Relaxed structures: Pnnm CaBr2(010) on P213 FeSi(100)

2 cells of CaBr2(010) on 3 of FeSi(100), with [001] along [010]; the film is strained by +1.5% and +0.0% in the plane and −0.8% along its normal. The learned potential PET-MAD placed the film on the substrate, for up to three pairs of terminations. DFT then relaxed up to 6 Å on each side of the interface, with the rest of the substrate held and the rest of the film rigid, and the same atoms of each slab alone.

The interface (24 Br, 12 Ca, 66 Fe and 66 Si atoms), relaxed in r2SCAN+rVV10:
168
Lattice="4.3987 0 0 0 13.196 0 0 0 57.6" pbc="T T F"
Si 3.885 1.784 6.849
Si 3.885 6.183 6.849
Si 3.885 10.582 6.849
Fe 1.69 2.608 6.883
Fe 1.69 7.007 6.883
Fe 1.69 11.405 6.883
Si 1.798 0.404 7.515
Si 1.798 4.802 7.515
Si 1.798 9.201 7.515
Fe 3.938 3.939 7.726
Fe 3.938 8.338 7.726
Fe 3.938 12.737 7.726
Fe 0.479 1.694 8.957
Si 2.604 2.604 8.993
Fe 0.479 6.093 8.957
Si 2.604 7.003 8.993
Fe 0.479 10.491 8.957
Si 2.604 11.401 8.993
Si 0.401 3.992 9.819
Si 0.401 8.391 9.819
Si 0.401 12.789 9.819
Fe 2.691 0.493 9.912
Fe 2.691 4.891 9.912
Fe 2.691 9.29 9.912
Fe 1.706 2.692 11.11
Fe 1.706 7.091 11.11
Fe 1.706 11.489 11.11
Si 3.991 1.797 11.207
Si 3.991 6.195 11.207
Si 3.991 10.594 11.207
Si 1.798 0.401 12.003
Si 1.798 4.8 12.003
Si 1.798 9.199 12.003
Fe 3.902 3.902 12.098
Fe 3.902 8.301 12.098
Fe 3.902 12.699 12.098
Fe 0.497 1.703 13.304
Fe 0.497 6.101 13.304
Fe 0.497 10.5 13.304
Si 2.601 2.601 13.399
Si 2.601 6.999 13.399
Si 2.601 11.398 13.399
Si 0.401 3.997 14.202
Si 0.401 8.396 14.202
Si 0.401 12.795 14.202
Fe 2.696 0.497 14.297
Fe 2.696 4.895 14.297
Fe 2.696 9.294 14.297
Fe 1.703 2.696 15.504
Fe 1.703 7.095 15.504
Fe 1.703 11.493 15.504
Si 3.997 1.798 15.599
Si 3.997 6.197 15.599
Si 3.997 10.595 15.599
Si 1.798 0.401 16.401
Si 1.798 4.8 16.401
Si 1.798 9.199 16.401
Fe 3.902 3.902 16.497
Fe 3.902 8.301 16.497
Fe 3.902 12.699 16.497
Fe 0.497 1.703 17.703
Fe 0.497 6.101 17.703
Fe 0.497 10.5 17.703
Si 2.601 2.601 17.798
Si 2.601 6.999 17.798
Si 2.601 11.398 17.798
Si 0.401 3.997 18.601
Si 0.401 8.396 18.601
Si 0.401 12.795 18.601
Fe 2.696 0.497 18.696
Fe 2.696 4.895 18.696
Fe 2.696 9.294 18.696
Fe 1.703 2.696 19.902
Fe 1.703 7.095 19.902
Fe 1.703 11.493 19.902
Si 3.997 1.798 19.998
Si 3.997 6.197 19.998
Si 3.997 10.595 19.998
Si 1.798 0.401 20.8
Si 1.798 4.8 20.8
Si 1.798 9.199 20.8
Fe 3.902 3.902 20.895
Fe 3.902 8.301 20.895
Fe 3.902 12.699 20.895
Fe 0.497 1.703 22.102
Fe 0.497 6.101 22.102
Fe 0.497 10.5 22.102
Si 2.601 2.601 22.197
Si 2.601 6.999 22.197
Si 2.601 11.398 22.197
Si 0.401 3.997 23
Si 0.401 8.396 23
Si 0.401 12.795 23
Fe 2.696 0.497 23.095
Fe 2.696 4.895 23.095
Fe 2.696 9.294 23.095
Fe 1.703 2.696 24.301
Fe 1.703 7.095 24.301
Fe 1.703 11.493 24.301
Si 3.997 1.798 24.396
Si 3.997 6.197 24.396
Si 3.997 10.595 24.396
Si 1.79 0.401 25.196
Si 1.796 4.799 25.208
Si 1.794 9.195 25.208
Fe 3.91 3.906 25.291
Fe 3.907 8.301 25.292
Fe 3.905 12.7 25.279
Fe 0.496 1.709 26.49
Fe 0.494 6.102 26.495
Fe 0.493 10.502 26.491
Si 2.599 2.626 26.589
Si 2.603 7.009 26.595
Si 2.599 11.409 26.586
Fe 2.698 0.519 27.415
Si 0.401 8.396 27.439
Si 0.387 12.786 27.416
Si 0.408 4.002 27.451
Fe 2.699 4.899 27.46
Fe 2.701 9.312 27.459
Fe 1.723 2.633 28.692
Fe 1.73 7.048 28.671
Fe 1.713 11.447 28.665
Si 3.969 1.845 28.84
Si 3.993 6.188 28.874
Si 3.975 10.616 28.914
Si 1.694 0.391 29.429
Si 1.722 9.228 29.518
Si 1.736 4.789 29.555
Fe 3.902 4 29.701
Fe 3.898 8.391 29.66
Fe 3.863 12.846 29.652
Ca 1.987 1.983 31.923
Br 4.109 7.473 31.903
Br 4.162 13.176 32.043
Br 4.147 3.83 32.236
Ca 1.925 9.187 32.546
Br 4.12 10.369 34.071
Br 1.929 1.113 34.848
Br 1.919 7.292 34.804
Ca 4.127 12.642 35.863
Ca 4.121 6.012 36.024
Br 1.925 4.53 37.121
Br 1.925 11.128 37.121
Br 4.122 1.225 38.175
Br 4.122 7.823 38.175
Ca 1.921 2.704 39.355
Ca 1.921 9.302 39.355
Br 4.12 4.185 40.535
Br 4.12 10.783 40.535
Br 1.923 0.887 41.596
Br 1.923 7.485 41.596
Ca 4.123 6.005 42.777
Ca 4.123 12.603 42.777
Br 1.925 4.53 43.963
Br 1.925 11.128 43.963
Br 4.122 1.225 45.016
Br 4.122 7.823 45.016
Ca 1.923 2.707 46.187
Ca 1.923 9.305 46.187
Br 4.121 4.302 47.212
Br 4.121 10.9 47.212
Br 1.925 1.085 48.565
Br 1.925 7.683 48.565
Ca 4.126 5.952 49.524
Ca 4.126 12.55 49.524
Br 1.927 4.751 50.816
Br 1.927 11.349 50.816

The strained slab of Pnnm CaBr2(010) alone (24 Br and 12 Ca atoms), relaxed in r2SCAN+rVV10:
36
Lattice="4.3987 0 0 0 13.196 0 0 0 33.6" pbc="T T F"
Br 4.172 8.048 7.047
Br 4.136 1.443 7.052
Ca 1.936 2.648 8.346
Ca 1.974 9.246 8.345
Br 4.142 4.381 9.301
Br 4.165 10.975 9.308
Br 1.95 1 10.663
Br 1.951 7.594 10.658
Ca 4.15 6.004 11.682
Ca 4.149 12.603 11.684
Br 1.952 4.527 12.858
Br 1.952 11.124 12.858
Br 4.149 1.222 13.912
Br 4.149 7.82 13.912
Ca 1.948 2.701 15.092
Ca 1.948 9.299 15.092
Br 4.147 4.181 16.272
Br 4.147 10.779 16.272
Br 1.95 0.884 17.334
Br 1.95 7.482 17.334
Ca 4.15 6.002 18.514
Ca 4.15 12.6 18.514
Br 1.952 4.527 19.7
Br 1.952 11.124 19.7
Br 4.149 1.222 20.753
Br 4.149 7.82 20.753
Ca 1.95 2.704 21.924
Ca 1.95 9.302 21.924
Br 4.148 4.299 22.949
Br 4.148 10.897 22.949
Br 1.952 1.082 24.302
Br 1.952 7.68 24.302
Ca 4.153 5.949 25.261
Ca 4.153 12.547 25.261
Br 1.954 4.748 26.553
Br 1.954 11.346 26.553
